Relaxed structures from a DFT study of NH3 adsorbed on Mo(321)

They can include metastable forms and reference structures, such as a clean host or a free molecule. Learned potentials proposed many of the starting structures, and made any amorphous part.

A slab (H3Mo66N), relaxed in rev-vdW-DF2 with the first 30 atoms held:
70
Lattice="9.9571 0 0 -1.9914 11.1768 0 0 0 25" pbc="T T F"
Mo 0 0 6
Mo 7.966 1.863 6
Mo 5.974 3.726 6
Mo 3.983 5.588 6
Mo 1.991 7.451 6
Mo 0 9.314 6
Mo 2.987 0.532 6.841
Mo 0.996 2.395 6.841
Mo 8.961 4.258 6.841
Mo 6.97 6.121 6.841
Mo 4.978 7.983 6.841
Mo 2.987 9.846 6.841
Mo 5.974 1.065 7.683
Mo 3.983 2.927 7.683
Mo 1.991 4.79 7.683
Mo 0 6.653 7.683
Mo 7.966 8.516 7.683
Mo 5.974 10.379 7.683
Mo 8.961 1.597 8.525
Mo 6.97 3.46 8.525
Mo 4.978 5.322 8.525
Mo 2.987 7.185 8.525
Mo 0.996 9.048 8.525
Mo -0.996 10.911 8.525
Mo 3.983 0.266 9.366
Mo 1.991 2.129 9.366
Mo 0 3.992 9.366
Mo 7.966 5.854 9.366
Mo 5.974 7.717 9.366
Mo 3.983 9.58 9.366
Mo 6.993 0.79 10.215
Mo 4.999 2.652 10.217
Mo 3.006 4.511 10.216
Mo 1.019 6.378 10.216
Mo -0.974 8.241 10.215
Mo 6.992 10.107 10.219
Mo 0.043 1.307 11.071
Mo 8.007 3.166 11.069
Mo 6.012 5.026 11.068
Mo 4.021 6.887 11.072
Mo 2.03 8.755 11.067
Mo 0.038 10.619 11.069
Mo 3.016 1.843 11.907
Mo 1.037 3.703 11.893
Mo -0.966 5.571 11.896
Mo 7.008 7.43 11.906
Mo 5.013 9.294 11.904
Mo 3.028 11.153 11.901
Mo 8.001 0.522 12.775
Mo 6.006 2.374 12.774
Mo 3.996 4.23 12.794
Mo 2.01 6.103 12.763
Mo 0.027 7.973 12.774
Mo 7.993 9.832 12.77
Mo 0.981 1.113 13.496
Mo 8.957 2.946 13.48
Mo 6.93 4.809 13.481
Mo 4.948 6.672 13.481
Mo 2.958 8.534 13.486
Mo 0.968 10.388 13.48
Mo 3.969 1.552 14.22
Mo -0.056 5.318 14.182
Mo 7.939 7.162 14.226
Mo 5.951 9.022 14.219
Mo 3.966 10.876 14.225
Mo 2.071 3.424 14.313
H 2.557 5.412 16.16
N 2.467 4.403 16.341
H 3.369 4.078 16.706
H 1.757 4.264 17.068

A slab (H3Mo66N), relaxed in rev-vdW-DF2 with the first 30 atoms held:
70
Lattice="9.9571 0 0 -1.9914 11.1768 0 0 0 25" pbc="T T F"
Mo 0 0 6
Mo 7.966 1.863 6
Mo 5.974 3.726 6
Mo 3.983 5.588 6
Mo 1.991 7.451 6
Mo 0 9.314 6
Mo 2.987 0.532 6.841
Mo 0.996 2.395 6.841
Mo 8.961 4.258 6.841
Mo 6.97 6.121 6.841
Mo 4.978 7.983 6.841
Mo 2.987 9.846 6.841
Mo 5.974 1.065 7.683
Mo 3.983 2.927 7.683
Mo 1.991 4.79 7.683
Mo 0 6.653 7.683
Mo 7.966 8.516 7.683
Mo 5.974 10.379 7.683
Mo 8.961 1.597 8.525
Mo 6.97 3.46 8.525
Mo 4.978 5.322 8.525
Mo 2.987 7.185 8.525
Mo 0.996 9.048 8.525
Mo -0.996 10.911 8.525
Mo 3.983 0.266 9.366
Mo 1.991 2.129 9.366
Mo 0 3.992 9.366
Mo 7.966 5.854 9.366
Mo 5.974 7.717 9.366
Mo 3.983 9.58 9.366
Mo 6.992 0.793 10.219
Mo 5.002 2.653 10.215
Mo 3.008 4.515 10.217
Mo 1.015 6.374 10.216
Mo -0.973 8.241 10.216
Mo 6.991 10.104 10.215
Mo 0.038 1.305 11.069
Mo 8.009 3.17 11.071
Mo 6.016 5.029 11.07
Mo 4.021 6.888 11.068
Mo 2.029 8.75 11.072
Mo 0.038 10.618 11.067
Mo 3.028 1.839 11.901
Mo 1.025 3.706 11.907
Mo -0.955 5.566 11.893
Mo 6.999 7.434 11.896
Mo 5.016 9.293 11.906
Mo 3.022 11.157 11.904
Mo 7.992 0.519 12.77
Mo 6.009 2.385 12.775
Mo 4.014 4.237 12.774
Mo 2.004 6.093 12.794
Mo 0.018 7.966 12.763
Mo 7.992 9.836 12.774
Mo 0.968 1.074 13.48
Mo 8.946 2.976 13.496
Mo 6.965 4.809 13.48
Mo 4.939 6.671 13.481
Mo 2.956 8.535 13.481
Mo 0.966 10.397 13.486
Mo 3.966 1.562 14.225
Mo 1.977 3.415 14.22
Mo 7.909 7.181 14.182
Mo 5.947 9.025 14.226
Mo 3.959 10.885 14.219
Mo 0.079 5.287 14.313
H 0.541 7.288 16.149
N 0.479 6.277 16.336
H 1.394 5.975 16.688
H -0.216 6.123 17.073

A slab (H3Mo66N), relaxed in rev-vdW-DF2 with the first 30 atoms held:
70
Lattice="9.9571 0 0 -1.9914 11.1768 0 0 0 25" pbc="T T F"
Mo 0 0 6
Mo 7.966 1.863 6
Mo 5.974 3.726 6
Mo 3.983 5.588 6
Mo 1.991 7.451 6
Mo 0 9.314 6
Mo 2.987 0.532 6.841
Mo 0.996 2.395 6.841
Mo 8.961 4.258 6.841
Mo 6.97 6.121 6.841
Mo 4.978 7.983 6.841
Mo 2.987 9.846 6.841
Mo 5.974 1.065 7.683
Mo 3.983 2.927 7.683
Mo 1.991 4.79 7.683
Mo 0 6.653 7.683
Mo 7.966 8.516 7.683
Mo 5.974 10.379 7.683
Mo 8.961 1.597 8.525
Mo 6.97 3.46 8.525
Mo 4.978 5.322 8.525
Mo 2.987 7.185 8.525
Mo 0.996 9.048 8.525
Mo -0.996 10.911 8.525
Mo 3.983 0.266 9.366
Mo 1.991 2.129 9.366
Mo 0 3.992 9.366
Mo 7.966 5.854 9.366
Mo 5.974 7.717 9.366
Mo 3.983 9.58 9.366
Mo 6.99 0.79 10.217
Mo 4.998 2.648 10.216
Mo 3.01 4.515 10.216
Mo 1.017 6.379 10.215
Mo -0.974 8.244 10.219
Mo 6.993 10.104 10.215
Mo 0.041 1.303 11.069
Mo 8.004 3.163 11.068
Mo 6.012 5.024 11.072
Mo 4.021 6.892 11.067
Mo 2.03 8.756 11.069
Mo 0.043 10.621 11.071
Mo 3.028 1.84 11.893
Mo 1.025 3.708 11.896
Mo -0.958 5.567 11.906
Mo 7.005 7.431 11.904
Mo 5.02 9.29 11.902
Mo 3.016 11.157 11.907
Mo 7.997 0.511 12.774
Mo 5.987 2.367 12.795
Mo 4.001 4.24 12.763
Mo 2.018 6.11 12.774
Mo 0.027 7.97 12.77
Mo 8.001 9.836 12.775
Mo 0.99 1.083 13.48
Mo 8.922 2.946 13.481
Mo 6.939 4.809 13.481
Mo 4.949 6.671 13.486
Mo 2.959 8.525 13.48
Mo 0.981 10.427 13.496
Mo 1.935 3.455 14.182
Mo -0.027 5.299 14.226
Mo 7.942 7.159 14.219
Mo 5.957 9.013 14.225
Mo 3.969 10.866 14.22
Mo 4.062 1.56 14.313
H 4.533 3.548 16.164
N 4.451 2.538 16.343
H 5.357 2.221 16.706
H 3.744 2.391 17.07

A slab (H3Mo66N), relaxed in rev-vdW-DF2 with the first 30 atoms held:
70
Lattice="9.9571 0 0 -1.9914 11.1768 0 0 0 25" pbc="T T F"
Mo 0 0 6
Mo 7.966 1.863 6
Mo 5.974 3.726 6
Mo 3.983 5.588 6
Mo 1.991 7.451 6
Mo 0 9.314 6
Mo 2.987 0.532 6.841
Mo 0.996 2.395 6.841
Mo 8.961 4.258 6.841
Mo 6.97 6.121 6.841
Mo 4.978 7.983 6.841
Mo 2.987 9.846 6.841
Mo 5.974 1.065 7.683
Mo 3.983 2.927 7.683
Mo 1.991 4.79 7.683
Mo 0 6.653 7.683
Mo 7.966 8.516 7.683
Mo 5.974 10.379 7.683
Mo 8.961 1.597 8.525
Mo 6.97 3.46 8.525
Mo 4.978 5.322 8.525
Mo 2.987 7.185 8.525
Mo 0.996 9.048 8.525
Mo -0.996 10.911 8.525
Mo 3.983 0.266 9.366
Mo 1.991 2.129 9.366
Mo 0 3.992 9.366
Mo 7.966 5.854 9.366
Mo 5.974 7.717 9.366
Mo 3.983 9.58 9.366
Mo 6.992 0.79 10.214
Mo 5.001 2.652 10.217
Mo 3.008 4.513 10.214
Mo 1.017 6.376 10.215
Mo -0.974 8.236 10.217
Mo 6.993 10.106 10.218
Mo 0.032 1.322 11.081
Mo 8.005 3.162 11.063
Mo 6.014 5.03 11.067
Mo 4.023 6.891 11.069
Mo 2.027 8.756 11.068
Mo 0.037 10.617 11.066
Mo 3.026 1.837 11.905
Mo 1.04 3.705 11.907
Mo -0.955 5.544 11.911
Mo 7.012 7.433 11.906
Mo 5.019 9.288 11.904
Mo 3.022 11.152 11.901
Mo 7.992 0.521 12.764
Mo 5.998 2.38 12.762
Mo 4.01 4.241 12.774
Mo 2.023 6.11 12.768
Mo 0.021 7.966 12.774
Mo 7.994 9.837 12.775
Mo 0.987 1.092 13.476
Mo 6.938 4.821 13.464
Mo 4.948 6.676 13.484
Mo 2.953 8.534 13.484
Mo 0.962 10.392 13.485
Mo 8.923 2.925 13.6
Mo 3.976 1.565 14.224
Mo 2 3.442 14.226
Mo 0.004 5.308 14.21
Mo 7.944 7.167 14.222
Mo 5.954 9.023 14.22
Mo 3.952 10.881 14.211
H 7.303 2.272 15.776
N 8.314 2.463 15.774
H 8.797 1.618 16.099
H 8.509 3.226 16.43

A slab (H3Mo66N), relaxed in rev-vdW-DF2 with the first 30 atoms held:
70
Lattice="9.9571 0 0 -1.9914 11.1768 0 0 0 25" pbc="T T F"
Mo 0 0 6
Mo 7.966 1.863 6
Mo 5.974 3.726 6
Mo 3.983 5.588 6
Mo 1.991 7.451 6
Mo 0 9.314 6
Mo 2.987 0.532 6.841
Mo 0.996 2.395 6.841
Mo 8.961 4.258 6.841
Mo 6.97 6.121 6.841
Mo 4.978 7.983 6.841
Mo 2.987 9.846 6.841
Mo 5.974 1.065 7.683
Mo 3.983 2.927 7.683
Mo 1.991 4.79 7.683
Mo 0 6.653 7.683
Mo 7.966 8.516 7.683
Mo 5.974 10.379 7.683
Mo 8.961 1.597 8.525
Mo 6.97 3.46 8.525
Mo 4.978 5.322 8.525
Mo 2.987 7.185 8.525
Mo 0.996 9.048 8.525
Mo -0.996 10.911 8.525
Mo 3.983 0.266 9.366
Mo 1.991 2.129 9.366
Mo 0 3.992 9.366
Mo 7.966 5.854 9.366
Mo 5.974 7.717 9.366
Mo 3.983 9.58 9.366
Mo 6.993 0.79 10.215
Mo 4.999 2.652 10.217
Mo 3.006 4.511 10.216
Mo 1.019 6.378 10.216
Mo -0.974 8.242 10.215
Mo 6.992 10.107 10.219
Mo 0.043 1.308 11.071
Mo 8.007 3.166 11.069
Mo 6.012 5.026 11.068
Mo 4.021 6.887 11.072
Mo 2.03 8.755 11.067
Mo 0.038 10.619 11.069
Mo 3.017 1.843 11.907
Mo 1.037 3.703 11.894
Mo -0.967 5.572 11.896
Mo 7.008 7.43 11.906
Mo 5.013 9.294 11.904
Mo 3.028 11.153 11.902
Mo 8.001 0.522 12.775
Mo 6.006 2.374 12.773
Mo 3.996 4.23 12.795
Mo 2.01 6.103 12.763
Mo 0.027 7.973 12.774
Mo 7.993 9.832 12.77
Mo 0.981 1.113 13.496
Mo 8.956 2.946 13.48
Mo 6.931 4.809 13.481
Mo 4.948 6.672 13.481
Mo 2.958 8.534 13.486
Mo 0.968 10.388 13.48
Mo 3.969 1.552 14.22
Mo -0.057 5.318 14.181
Mo 7.939 7.162 14.226
Mo 5.951 9.022 14.219
Mo 3.966 10.876 14.225
Mo 2.07 3.424 14.313
H 2.634 5.402 16.127
N 2.455 4.412 16.341
H 3.307 4.032 16.767
H 1.7 4.361 17.031
